Relaxed structures from a DFT study of interstitial Ir in GaN (P63mc)

They can include metastable forms and reference structures, such as a clean host or a free molecule. Learned potentials proposed many of the starting structures, and made any amorphous part.

A periodic cell (Ga150IrN150, charge +3), relaxed in r2SCAN:
301
Lattice="15.919 0 0 -7.9595 13.7863 0 0 0 15.5531" pbc="T T T"
Ga -0.003 1.837 0.003
Ga 3.183 1.841 0.002
Ga 6.369 1.837 0.003
Ga 9.551 1.83 0.011
Ga 12.734 1.83 0.011
Ga -1.592 4.59 0.011
Ga 1.594 4.594 0.002
Ga 4.773 4.594 0.002
Ga 7.958 4.59 0.011
Ga 11.143 4.57 0.038
Ga -3.178 7.349 0.041
Ga 9.544 7.349 0.041
Ga 0.005 7.355 0.011
Ga 3.183 7.356 0.003
Ga 6.362 7.355 0.011
Ga -4.776 10.118 0.041
Ga -1.571 10.123 0.038
Ga 1.598 10.114 0.011
Ga 4.768 10.114 0.011
Ga 7.937 10.123 0.038
Ga -6.373 12.871 0.011
Ga -3.18 12.871 0.011
Ga 0.006 12.871 0.011
Ga 3.183 12.867 0.007
Ga 6.36 12.871 0.011
N 3.183 1.839 1.948
N 1.592 4.595 1.948
N 4.774 4.595 1.948
N -0.002 1.837 1.95
N 6.369 1.837 1.95
N 9.551 1.838 1.958
N 12.734 1.838 1.958
N -1.594 4.599 1.957
N 7.961 4.599 1.957
N 11.143 4.594 1.975
N -3.184 7.353 1.979
N -0.004 7.353 1.957
N 3.183 7.355 1.95
N 6.37 7.353 1.957
N 9.55 7.353 1.979
N -4.776 10.11 1.979
N -1.592 10.111 1.975
N 1.591 10.111 1.958
N 4.775 10.111 1.958
N 7.958 10.111 1.975
N -6.367 12.864 1.957
N -3.186 12.864 1.957
N 0 12.867 1.958
N 3.183 12.867 1.956
N 6.366 12.867 1.958
Ga 1.592 0.924 2.587
Ga 4.775 0.924 2.586
Ga 7.959 0.919 2.595
Ga 11.143 0.917 2.598
Ga 14.326 0.919 2.595
Ga 0.004 3.674 2.587
Ga 3.183 3.676 2.588
Ga 6.363 3.674 2.587
Ga 9.549 3.67 2.601
Ga 12.736 3.67 2.601
Ga -1.587 6.43 2.606
Ga 1.595 6.431 2.587
Ga 4.771 6.431 2.586
Ga 7.953 6.43 2.606
Ga 11.143 6.429 2.614
Ga -3.18 9.193 2.614
Ga 0.006 9.192 2.601
Ga 3.183 9.192 2.595
Ga 6.36 9.192 2.601
Ga 9.547 9.193 2.614
Ga 1.593 11.949 2.598
Ga 4.773 11.949 2.598
Ga -4.776 11.955 2.606
Ga -1.588 11.953 2.601
Ga 7.954 11.953 2.601
N 1.591 0.923 4.537
N 4.775 0.924 4.537
N 7.96 0.918 4.547
N 11.143 0.918 4.55
N 14.325 0.918 4.547
N 0.003 3.674 4.537
N 3.183 3.676 4.539
N 6.363 3.674 4.537
N 1.595 6.432 4.537
N 4.771 6.432 4.537
N 3.183 9.193 4.547
N 1.592 11.949 4.55
N 4.774 11.949 4.55
N 9.555 3.674 4.553
N 12.73 3.674 4.553
N -1.589 6.432 4.561
N 7.956 6.432 4.561
N 11.143 6.435 4.573
N -3.185 9.19 4.573
N -0.001 9.196 4.553
N 6.367 9.196 4.553
N 9.552 9.19 4.573
N -1.589 11.946 4.553
N 7.955 11.946 4.553
N -4.776 11.952 4.561
Ga -0.002 1.837 5.174
Ga 3.183 1.841 5.173
Ga 6.368 1.837 5.174
Ga 9.552 1.833 5.185
Ga 12.733 1.833 5.185
Ga -1.588 4.579 5.168
Ga 1.593 4.594 5.173
Ga 4.773 4.594 5.173
Ga 7.954 4.579 5.168
Ga 11.143 4.589 5.19
Ga -3.178 7.349 5.185
Ga 9.544 7.349 5.185
Ga 0.016 7.357 5.168
Ga 3.183 7.354 5.174
Ga 6.35 7.357 5.168
Ga -4.776 10.117 5.185
Ga -1.587 10.113 5.19
Ga 1.595 10.114 5.185
Ga 4.771 10.114 5.185
Ga 7.953 10.113 5.19
Ga -6.38 12.88 5.168
Ga -3.173 12.88 5.168
Ga 0.005 12.869 5.185
Ga 3.183 12.867 5.185
Ga 6.362 12.869 5.185
N -0.005 1.836 7.128
N 3.183 1.839 7.13
N 6.371 1.836 7.128
N 9.553 1.838 7.142
N 12.732 1.838 7.142
N -1.589 4.571 7.121
N 1.592 4.595 7.13
N 4.774 4.595 7.13
N 7.955 4.571 7.121
N 0.022 7.361 7.121
N 3.183 7.358 7.128
N 6.344 7.361 7.121
N 1.59 10.112 7.142
N 4.776 10.112 7.142
N -6.387 12.883 7.121
N -3.166 12.883 7.121
N 0.001 12.866 7.142
N 3.183 12.867 7.14
N 6.366 12.866 7.142
N 11.143 4.604 7.164
N -3.171 7.345 7.172
N 9.537 7.345 7.172
N -4.776 10.126 7.172
N -1.6 10.106 7.164
N 7.966 10.106 7.164
Ga -1.536 6.401 7.69
Ga 7.902 6.401 7.69
Ga -4.776 12.014 7.69
Ga 1.587 0.935 7.761
Ga 4.779 0.935 7.761
Ga 7.959 0.919 7.771
Ga 11.143 0.915 7.774
Ga 14.326 0.919 7.771
Ga 0.011 3.665 7.761
Ga 3.183 3.676 7.765
Ga 6.355 3.665 7.761
Ga 9.547 3.668 7.773
Ga 12.739 3.668 7.773
Ga 1.607 6.429 7.761
Ga 4.759 6.429 7.761
Ga 11.143 6.436 7.752
Ga -3.186 9.19 7.752
Ga 0.009 9.192 7.773
Ga 3.183 9.191 7.771
Ga 6.358 9.192 7.773
Ga 9.552 9.19 7.752
Ga -1.587 11.956 7.773
Ga 1.595 11.95 7.774
Ga 4.772 11.95 7.774
Ga 7.953 11.956 7.773
N 7.959 0.919 9.728
N 11.143 0.919 9.73
N 14.327 0.919 9.728
N 1.584 0.95 9.718
N 4.782 0.95 9.718
N 0.023 3.655 9.718
N 3.183 3.676 9.72
N 6.344 3.655 9.718
N 9.552 3.685 9.735
N 12.734 3.685 9.735
N -1.417 6.333 9.656
N 7.784 6.333 9.656
N 1.622 6.424 9.718
N 4.745 6.424 9.718
N -0.009 9.187 9.735
N 3.183 9.191 9.728
N 6.375 9.187 9.735
N -1.6 11.943 9.735
N 1.591 11.948 9.73
N 4.775 11.948 9.73
N 7.966 11.943 9.735
N -4.776 12.151 9.656
N 11.143 6.463 9.781
N -3.21 9.176 9.781
N 9.576 9.176 9.781
Ga -2.898 7.187 10.229
Ga 9.264 7.187 10.229
Ga -4.776 10.441 10.229
Ga -0.004 1.837 10.369
Ga 6.37 1.837 10.369
Ga 9.553 1.826 10.369
Ga 12.732 1.826 10.369
Ga 3.183 1.851 10.363
Ga -1.553 4.516 10.369
Ga 7.92 4.516 10.369
Ga 1.602 4.589 10.363
Ga 4.764 4.589 10.363
Ga 11.143 4.558 10.408
Ga 0.088 7.359 10.369
Ga 3.183 7.356 10.369
Ga 6.278 7.359 10.369
Ga -1.56 10.129 10.408
Ga 1.601 10.119 10.369
Ga 4.766 10.119 10.369
Ga 7.927 10.129 10.408
Ga -6.418 12.941 10.369
Ga -3.135 12.941 10.369
Ga 0.011 12.871 10.369
Ga 3.183 12.867 10.371
Ga 6.355 12.871 10.369
Ir -4.776 8.272 11.075
N -0.003 1.837 12.322
N 3.183 1.836 12.316
N 6.369 1.837 12.322
N 9.551 1.834 12.321
N 12.735 1.834 12.321
N -1.598 4.596 12.316
N 1.589 4.597 12.316
N 4.777 4.597 12.316
N 7.965 4.596 12.316
N 11.143 4.57 12.344
N -3.233 7.381 12.303
N -0.004 7.358 12.316
N 3.183 7.356 12.322
N 6.37 7.358 12.316
N 9.599 7.381 12.303
N -4.776 10.054 12.303
N -1.571 10.123 12.344
N 1.595 10.112 12.321
N 4.771 10.112 12.321
N 7.937 10.123 12.344
N -6.371 12.862 12.316
N -3.182 12.862 12.316
N 0.003 12.869 12.321
N 3.183 12.867 12.322
N 6.364 12.869 12.321
Ga 1.591 0.933 12.969
Ga 4.775 0.933 12.969
Ga 7.961 0.918 12.968
Ga 11.143 0.913 12.968
Ga 14.324 0.918 12.968
Ga 9.54 3.65 12.982
Ga 12.745 3.65 12.982
Ga 0.011 3.67 12.969
Ga 3.183 3.676 12.96
Ga 6.355 3.67 12.969
Ga -1.544 6.405 12.973
Ga 1.603 6.427 12.969
Ga 4.763 6.427 12.969
Ga 7.91 6.405 12.973
Ga 0.028 9.195 12.982
Ga 3.183 9.194 12.968
Ga 6.338 9.195 12.982
Ga -4.776 12.005 12.973
Ga -1.575 11.971 12.982
Ga 1.596 11.951 12.968
Ga 4.77 11.951 12.968
Ga 7.941 11.971 12.982
Ga 11.143 6.334 13.065
Ga -3.098 9.241 13.065
Ga 9.464 9.241 13.065
N 1.592 0.916 14.914
N 4.774 0.916 14.914
N 7.959 0.919 14.915
N 11.143 0.92 14.916
N 14.326 0.919 14.915
N -0.003 3.679 14.914
N 3.183 3.676 14.908
N 6.369 3.679 14.914
N 9.551 3.676 14.924
N 12.735 3.676 14.924
N -1.604 6.44 14.902
N 1.588 6.435 14.914
N 4.778 6.434 14.914
N 7.97 6.44 14.902
N 0 9.191 14.924
N 3.183 9.192 14.915
N 6.366 9.191 14.924
N -4.776 11.935 14.902
N -1.592 11.949 14.924
N 1.591 11.948 14.916
N 4.775 11.948 14.916
N 7.958 11.949 14.924
N 11.143 6.428 14.965
N -3.179 9.194 14.965
N 9.546 9.194 14.965

A periodic cell (Ga150IrN150, charge +1), relaxed in r2SCAN:
301
Lattice="15.919 0 0 -7.9595 13.7863 0 0 0 15.5531" pbc="T T T"
Ga -1.593 4.595 -0.001
Ga -3.183 7.349 0
Ga -0.003 7.349 0
Ga -3.183 12.866 0.001
Ga -0.002 12.866 0.001
N 6.367 7.226 1.804
N 3.181 1.829 1.949
N 6.367 1.829 1.949
N 9.553 1.829 1.949
N 4.768 4.571 1.941
N 7.966 4.571 1.941
N -1.593 10.111 1.949
N 4.74 10.102 1.863
N 7.994 10.102 1.863
N -6.364 12.865 1.942
N 3.179 12.865 1.942
N 6.367 12.893 1.916
N 0.001 1.842 1.953
N 12.732 1.842 1.953
N -1.593 4.595 1.952
N 1.592 4.595 1.951
N 11.141 4.595 1.951
N -3.184 7.349 1.953
N -0.001 7.349 1.953
N 3.187 7.351 1.95
N 9.547 7.351 1.95
N -4.772 10.107 1.952
N 1.587 10.107 1.952
N -3.185 12.863 1.955
N 0 12.863 1.955
Ga 6.367 9.087 2.243
Ga 4.786 11.951 2.529
Ga 7.947 11.951 2.529
Ga 1.589 0.917 2.582
Ga 4.774 0.916 2.586
Ga 7.96 0.916 2.586
Ga 11.145 0.917 2.582
Ga 14.326 0.931 2.584
Ga 0 3.681 2.587
Ga 3.178 3.665 2.584
Ga 6.367 3.666 2.581
Ga 9.556 3.665 2.584
Ga 12.734 3.681 2.587
Ga -1.593 6.431 2.59
Ga 1.592 6.432 2.587
Ga 4.775 6.409 2.566
Ga 7.959 6.409 2.566
Ga 11.142 6.432 2.587
Ga -3.178 9.187 2.581
Ga -0.007 9.187 2.581
Ga 3.183 9.192 2.575
Ga 9.551 9.192 2.575
Ga -4.777 11.945 2.584
Ga -1.593 11.946 2.589
Ga 1.592 11.945 2.584
N 6.367 8.712 4.149
Ir 6.367 10.495 4.384
N 1.593 0.938 4.541
N 4.774 0.919 4.542
N 7.959 0.919 4.542
N 11.141 0.938 4.541
N 14.326 0.987 4.544
N 0.001 3.693 4.541
N 3.17 3.663 4.538
N 6.367 3.666 4.539
N 9.564 3.663 4.538
N 12.733 3.693 4.541
N -1.593 6.431 4.543
N 1.584 6.433 4.543
N 4.737 6.378 4.531
N 7.997 6.378 4.531
N 11.15 6.433 4.543
N -3.15 9.181 4.536
N -0.035 9.181 4.536
N 3.078 9.181 4.549
N 9.656 9.181 4.549
N -1.593 11.949 4.545
N -4.778 11.951 4.549
N 1.593 11.951 4.549
N 4.785 12.064 4.517
N 7.949 12.064 4.517
Ga 3.189 1.841 5.184
Ga 6.367 1.833 5.18
Ga 9.545 1.841 5.184
Ga 0.01 1.873 5.187
Ga 12.723 1.873 5.187
Ga -1.593 4.601 5.184
Ga 1.591 4.598 5.18
Ga 4.759 4.556 5.18
Ga 7.975 4.556 5.18
Ga 11.143 4.598 5.18
Ga 6.367 7.17 5.205
Ga -3.177 7.346 5.184
Ga -0.008 7.346 5.184
Ga 3.171 7.331 5.19
Ga 9.563 7.331 5.19
Ga -4.683 10.112 5.192
Ga -1.593 10.114 5.187
Ga 1.498 10.112 5.192
Ga -6.33 12.922 5.2
Ga -3.177 12.876 5.185
Ga -0.008 12.876 5.185
Ga 3.145 12.922 5.2
Ga 6.367 13.013 5.276
Ga 4.367 10.204 5.447
Ga 8.366 10.204 5.447
N 0.003 1.847 7.141
N 3.187 1.843 7.136
N 6.367 1.839 7.133
N 9.547 1.843 7.136
N 12.731 1.847 7.141
N -1.593 4.598 7.137
N 1.593 4.596 7.133
N 4.775 4.598 7.133
N 7.958 4.598 7.133
N 11.141 4.596 7.133
N -3.182 7.355 7.137
N -0.003 7.355 7.137
N 3.178 7.357 7.144
N 6.367 7.362 7.132
N 9.556 7.357 7.144
N -4.759 10.113 7.147
N -1.593 10.116 7.138
N 1.574 10.113 7.147
N -6.363 12.879 7.146
N -3.183 12.871 7.137
N -0.002 12.871 7.137
N 3.178 12.879 7.146
N 6.367 12.894 7.193
N 4.696 10.13 7.295
N 8.038 10.13 7.295
Ga 1.597 0.939 7.787
Ga 4.777 0.923 7.778
Ga 7.956 0.923 7.778
Ga 11.137 0.939 7.787
Ga 14.326 0.961 7.81
Ga 0.001 3.686 7.78
Ga 3.183 3.68 7.777
Ga 6.367 3.676 7.772
Ga 9.551 3.68 7.777
Ga 12.733 3.686 7.78
Ga -1.593 6.433 7.78
Ga 1.582 6.427 7.778
Ga 4.768 6.433 7.783
Ga 7.966 6.433 7.783
Ga 11.152 6.427 7.778
Ga -3.168 9.188 7.789
Ga -0.017 9.188 7.789
Ga 6.367 9.206 7.762
Ga -4.766 11.953 7.789
Ga -1.593 11.953 7.781
Ga 1.581 11.953 7.789
Ga 4.763 11.997 7.844
Ga 7.971 11.997 7.845
Ga 3.113 9.161 7.866
Ga 9.621 9.161 7.866
N 1.593 0.925 9.734
N 4.775 0.921 9.728
N 7.959 0.921 9.728
N 11.141 0.925 9.734
N 14.326 0.936 9.749
N -0.001 3.681 9.73
N 3.181 3.678 9.726
N 6.367 3.675 9.721
N 9.553 3.678 9.726
N 12.735 3.681 9.73
N -1.593 6.434 9.73
N 1.585 6.431 9.727
N 4.773 6.435 9.728
N 7.961 6.435 9.728
N 11.149 6.431 9.727
N -3.179 9.19 9.736
N -0.006 9.19 9.736
N 6.367 9.197 9.719
N -1.593 11.949 9.732
N -4.774 11.95 9.736
N 1.589 11.95 9.736
N 3.161 9.183 9.785
N 9.573 9.183 9.785
N 4.773 11.967 9.772
N 7.961 11.967 9.772
Ga 0.005 1.849 10.379
Ga 3.187 1.842 10.371
Ga 6.367 1.839 10.368
Ga 9.547 1.842 10.371
Ga 12.729 1.849 10.379
Ga -1.593 4.598 10.372
Ga 1.59 4.595 10.371
Ga 4.776 4.59 10.361
Ga 7.958 4.59 10.361
Ga 11.144 4.595 10.371
Ga 3.173 7.336 10.381
Ga 9.561 7.336 10.381
Ga -3.182 7.351 10.375
Ga -0.003 7.351 10.375
Ga 6.367 7.355 10.361
Ga -4.756 10.118 10.392
Ga -1.593 10.113 10.378
Ga 1.571 10.118 10.392
Ga 4.772 10.111 10.371
Ga 7.962 10.111 10.371
Ga -6.355 12.88 10.386
Ga -3.18 12.872 10.373
Ga -0.005 12.872 10.373
Ga 3.17 12.88 10.386
Ga 6.367 12.889 10.395
N 0.003 1.842 12.326
N 3.185 1.837 12.321
N 6.367 1.835 12.318
N 9.549 1.837 12.321
N 12.731 1.842 12.326
N -1.593 4.595 12.323
N 1.591 4.594 12.321
N 4.774 4.584 12.307
N 7.96 4.584 12.307
N 11.143 4.594 12.321
N 3.174 7.344 12.318
N 6.367 7.345 12.312
N 9.56 7.344 12.318
N -3.183 7.352 12.325
N -0.002 7.352 12.325
N -4.765 10.115 12.331
N -1.593 10.111 12.327
N 1.58 10.115 12.331
N 4.772 10.109 12.32
N 7.962 10.109 12.32
N -6.358 12.872 12.329
N -3.182 12.868 12.323
N -0.003 12.868 12.323
N 3.173 12.872 12.329
N 6.367 12.878 12.333
Ga 4.764 6.419 12.932
Ga 7.97 6.419 12.932
Ga 3.171 9.184 12.941
Ga 6.367 9.186 12.942
Ga 9.563 9.184 12.941
Ga 4.77 11.955 12.945
Ga 7.964 11.955 12.945
Ga 1.594 0.924 12.964
Ga 4.776 0.919 12.961
Ga 7.958 0.919 12.961
Ga 11.14 0.924 12.964
Ga 14.326 0.932 12.962
Ga -0.001 3.679 12.964
Ga 3.182 3.673 12.957
Ga 6.367 3.672 12.953
Ga 9.552 3.673 12.957
Ga 12.734 3.679 12.964
Ga -1.593 6.432 12.963
Ga 1.586 6.429 12.965
Ga 11.148 6.429 12.965
Ga -3.179 9.188 12.968
Ga -0.006 9.188 12.968
Ga -1.593 11.949 12.964
Ga -4.769 11.951 12.967
Ga 1.584 11.951 12.967
N 1.59 0.92 14.914
N 4.775 0.916 14.913
N 7.959 0.916 14.913
N 11.144 0.92 14.914
N 14.326 0.931 14.909
N -0.001 3.677 14.915
N 3.178 3.668 14.908
N 6.367 3.671 14.905
N 9.556 3.668 14.908
N 12.735 3.677 14.915
N -1.593 6.432 14.915
N 1.587 6.429 14.916
N 4.748 6.408 14.872
N 7.985 6.408 14.872
N 11.147 6.429 14.916
N -3.18 9.187 14.918
N -0.005 9.187 14.918
N 3.163 9.178 14.886
N 6.367 9.175 14.897
N 9.571 9.178 14.886
N -4.773 11.945 14.917
N -1.593 11.948 14.916
N 1.588 11.945 14.917
N 4.772 11.959 14.891
N 7.962 11.959 14.891
Ga 6.367 7.287 15.441
Ga 3.183 1.834 15.55
Ga 6.367 1.834 15.548
Ga 9.551 1.834 15.55
Ga 4.77 4.581 15.541
Ga 7.963 4.581 15.541
Ga 3.182 7.347 15.54
Ga 9.552 7.347 15.54
Ga -4.771 10.106 15.548
Ga 1.586 10.106 15.548
Ga 4.748 10.113 15.476
Ga 7.986 10.113 15.476
Ga -6.363 12.87 15.541
Ga 3.178 12.869 15.541
Ga 6.367 12.878 15.519
Ga 0 1.842 15.551
Ga 12.734 1.842 15.551
Ga 1.591 4.592 15.551
Ga 11.143 4.592 15.551
Ga -1.593 10.11 15.551

A periodic cell (Ga150IrN150, net moment 1 μB), relaxed in r2SCAN:
301
Lattice="15.919 0 0 -7.9595 13.7863 0 0 0 15.5531" pbc="T T T"
Ga 12.738 1.848 0
Ga -0.038 1.912 0.007
Ga 6.461 1.892 0
Ga 9.584 1.852 0.001
Ga -1.604 4.619 0.002
Ga 4.813 4.634 0.004
Ga 7.988 4.616 0.001
Ga 11.15 4.599 -0.001
Ga -3.17 7.331 0.002
Ga 6.358 7.328 0.003
Ga 3.179 7.35 -0.001
Ga 9.561 7.35 0
Ga -4.731 10.04 0.007
Ga 7.893 9.999 0.017
Ga 1.587 10.107 -0.001
Ga 4.752 10.096 0.001
Ga 0.052 12.88 0.004
Ga 3.158 12.872 0.003
Ga 6.238 12.865 0.017
Ga 3.285 1.995 0.087
Ga -2.997 12.876 0.087
Ga -6.839 12.595 0.317
N -0.009 1.834 1.959
N 6.387 1.849 1.955
N 9.561 1.845 1.955
N 12.737 1.839 1.955
N 3.196 1.864 2.01
N -1.594 4.597 1.957
N 1.591 4.594 1.952
N 4.784 4.598 1.96
N 7.97 4.601 1.955
N 11.147 4.598 1.953
N -3.184 7.35 1.957
N 3.181 7.348 1.955
N 6.364 7.339 1.957
N -0.003 7.351 1.951
N 9.552 7.354 1.955
N -4.783 10.104 1.959
N -1.593 10.11 1.952
N 1.587 10.11 1.955
N 4.764 10.103 1.958
N 7.934 10.085 1.974
N -3.155 12.865 2.01
N 0.006 12.873 1.96
N 3.17 12.871 1.957
N 6.333 12.857 1.974
N -6.482 12.801 2.15
Ga 1.586 0.925 2.598
Ga 4.797 0.931 2.608
Ga 7.973 0.924 2.598
Ga 11.145 0.921 2.598
Ga 14.319 0.916 2.605
Ga -0.002 3.681 2.595
Ga 3.186 3.706 2.624
Ga 6.378 3.685 2.598
Ga 9.558 3.68 2.596
Ga 12.736 3.678 2.594
Ga -1.592 6.434 2.597
Ga 1.586 6.434 2.591
Ga 4.771 6.432 2.601
Ga 7.962 6.434 2.598
Ga 11.145 6.433 2.594
Ga -3.181 9.187 2.595
Ga -0.003 9.186 2.591
Ga 3.171 9.184 2.596
Ga 6.34 9.164 2.608
Ga 9.545 9.185 2.605
Ga -4.774 11.94 2.598
Ga -1.565 11.935 2.624
Ga 1.588 11.945 2.601
Ga 4.739 11.938 2.608
Ga 7.843 11.881 2.729
N 1.589 0.919 4.549
N 7.965 0.92 4.548
N 11.143 0.917 4.549
N -0.002 3.675 4.546
N 6.371 3.681 4.548
N 9.554 3.678 4.547
N 12.734 3.676 4.546
N -1.593 6.433 4.548
N 1.588 6.434 4.544
N 7.958 6.435 4.549
N 11.142 6.433 4.546
N -3.186 9.189 4.546
N -0.002 9.187 4.544
N 3.176 9.186 4.549
N -4.777 11.946 4.549
N 4.783 0.923 4.554
N 14.322 0.913 4.554
N 3.183 3.687 4.564
N 4.771 6.433 4.55
N 6.352 9.179 4.556
N 9.543 9.189 4.554
N -1.583 11.942 4.564
N 1.588 11.944 4.55
N 4.758 11.941 4.556
N 7.916 11.923 4.635
Ga -0.004 1.838 5.186
Ga 3.184 1.841 5.181
Ga 6.376 1.843 5.186
Ga 9.554 1.841 5.188
Ga 12.731 1.841 5.188
Ga -1.594 4.595 5.185
Ga 1.586 4.6 5.189
Ga 4.78 4.598 5.192
Ga 7.963 4.597 5.188
Ga 11.144 4.596 5.187
Ga 3.178 7.349 5.189
Ga 6.362 7.343 5.194
Ga 9.552 7.348 5.188
Ga -3.185 7.35 5.185
Ga -0.002 7.352 5.187
Ga -4.778 10.106 5.186
Ga -1.591 10.102 5.189
Ga 1.586 10.106 5.189
Ga 4.764 10.103 5.197
Ga 7.944 10.077 5.219
Ga -6.377 12.862 5.181
Ga -3.182 12.866 5.181
Ga 0.004 12.87 5.192
Ga 3.173 12.867 5.194
Ga 6.331 12.87 5.219
N -0.007 1.839 7.134
N 3.183 1.841 7.128
N 6.376 1.843 7.132
N 9.554 1.841 7.137
N 12.731 1.841 7.137
N -1.595 4.596 7.134
N 1.588 4.599 7.135
N 4.779 4.597 7.137
N 7.963 4.597 7.137
N 11.144 4.596 7.138
N -3.185 7.35 7.134
N 6.365 7.348 7.143
N 9.551 7.348 7.137
N -0.001 7.352 7.138
N 3.181 7.351 7.14
N -4.779 10.104 7.134
N -1.591 10.105 7.135
N 1.588 10.108 7.14
N 4.77 10.107 7.146
N -6.375 12.863 7.131
N -3.182 12.866 7.128
N 0.003 12.869 7.137
N 3.178 12.867 7.143
N 7.951 10.093 7.155
N 6.348 12.868 7.155
Ga 1.59 0.92 7.76
Ga 4.782 0.922 7.755
Ga 7.964 0.92 7.775
Ga 11.142 0.92 7.78
Ga 14.319 0.921 7.777
Ga -0.002 3.68 7.77
Ga 3.183 3.682 7.765
Ga 6.371 3.68 7.775
Ga 9.553 3.677 7.778
Ga 12.735 3.677 7.778
Ga -1.593 6.433 7.776
Ga 1.589 6.433 7.781
Ga 4.772 6.432 7.781
Ga 7.96 6.432 7.78
Ga 11.144 6.433 7.778
Ga -3.182 9.187 7.77
Ga -0.002 9.188 7.781
Ga 3.177 9.187 7.782
Ga 6.357 9.183 7.791
Ga 9.549 9.183 7.777
Ga -4.776 11.946 7.76
Ga -1.588 11.945 7.765
Ga 1.589 11.946 7.781
Ga 4.763 11.944 7.791
Ga 7.946 11.94 7.762
N 1.591 0.925 9.706
N 4.79 0.928 9.696
N 7.969 0.92 9.722
N 11.145 0.92 9.73
N 14.318 0.914 9.721
N -0.001 3.684 9.717
N 3.185 3.69 9.709
N 6.373 3.684 9.722
N 9.555 3.678 9.729
N 12.736 3.676 9.729
N -1.592 6.434 9.726
N 1.59 6.433 9.731
N 4.774 6.435 9.73
N 7.961 6.435 9.73
N 11.144 6.435 9.729
N -3.177 9.186 9.717
N -0.001 9.189 9.731
N 3.179 9.188 9.733
N 6.359 9.186 9.738
N 9.543 9.185 9.721
N -4.771 11.945 9.706
N -1.579 11.943 9.709
N 1.592 11.946 9.73
N 4.767 11.943 9.738
N 7.937 11.935 9.704
Ga -0.011 1.843 10.337
Ga 3.198 1.848 10.323
Ga -4.777 10.098 10.337
Ga -6.384 12.858 10.311
Ga -3.169 12.875 10.323
Ga 6.379 1.845 10.352
Ga 9.555 1.841 10.368
Ga 12.735 1.839 10.37
Ga -1.591 4.597 10.366
Ga 1.593 4.593 10.366
Ga 4.778 4.595 10.364
Ga 7.964 4.598 10.368
Ga 11.146 4.597 10.368
Ga 6.366 7.348 10.37
Ga -3.182 7.353 10.366
Ga -0.002 7.352 10.369
Ga 3.181 7.35 10.37
Ga 9.552 7.353 10.37
Ga -1.594 10.112 10.366
Ga 1.588 10.109 10.37
Ga 4.768 10.106 10.374
Ga 7.954 10.107 10.366
Ga 0.001 12.869 10.364
Ga 3.179 12.869 10.37
Ga 6.362 12.864 10.366
N -6.411 12.842 12.238
N 9.563 1.844 12.319
N 12.737 1.84 12.324
N -0.029 1.851 12.272
N 3.217 1.867 12.254
N 6.398 1.856 12.296
N -1.591 4.599 12.316
N 1.595 4.592 12.321
N 4.785 4.6 12.316
N 7.971 4.603 12.319
N 11.149 4.599 12.32
N 6.368 7.347 12.319
N -3.18 7.351 12.316
N 0 7.353 12.321
N 3.182 7.35 12.322
N 9.553 7.354 12.324
N -4.779 10.079 12.272
N -1.593 10.114 12.321
N 1.589 10.11 12.322
N 4.768 10.105 12.326
N 7.949 10.1 12.322
N -3.143 12.882 12.254
N 0.009 12.873 12.316
N 3.179 12.871 12.319
N 6.354 12.863 12.322
Ga 4.799 0.932 12.917
Ga 1.597 0.951 12.85
Ga -4.745 11.937 12.851
Ga 7.95 11.943 12.949
Ga 7.972 0.925 12.953
Ga 11.148 0.921 12.959
Ga 14.332 0.917 12.951
Ga -0.001 3.674 12.957
Ga 3.194 3.675 12.953
Ga 6.379 3.684 12.953
Ga 9.559 3.681 12.956
Ga 12.741 3.679 12.957
Ga -1.592 6.434 12.957
Ga 1.59 6.43 12.959
Ga 4.775 6.432 12.956
Ga 7.964 6.437 12.959
Ga 11.148 6.437 12.957
Ga -3.187 9.192 12.957
Ga -0.004 9.191 12.959
Ga 3.176 9.186 12.962
Ga 6.358 9.181 12.955
Ga 9.552 9.196 12.951
Ga 1.591 11.949 12.956
Ga 4.762 11.945 12.955
Ga -1.588 11.957 12.953
N 1.568 1.354 14.765
N -4.412 11.71 14.765
Ir -5.16 13.565 14.804
N 8.014 0.928 14.911
N 11.159 0.92 14.914
N 14.328 0.91 14.918
N 4.924 1.005 14.871
N -0.03 3.734 14.911
N 6.403 3.719 14.911
N 9.566 3.685 14.912
N 12.737 3.68 14.913
N 3.228 3.761 14.912
N -1.588 6.436 14.909
N 1.59 6.441 14.912
N 4.774 6.447 14.909
N 7.968 6.447 14.914
N 11.148 6.433 14.913
N -3.149 9.136 14.911
N 6.319 9.141 14.909
N 0.005 9.186 14.912
N 3.17 9.183 14.915
N 9.544 9.196 14.918
N 7.716 11.807 14.909
N -1.497 11.944 14.912
N 1.603 11.94 14.909
N 4.708 11.931 14.909
Ga 1.589 4.607 15.545
Ga 0 7.353 15.549
Ga -1.583 10.102 15.545
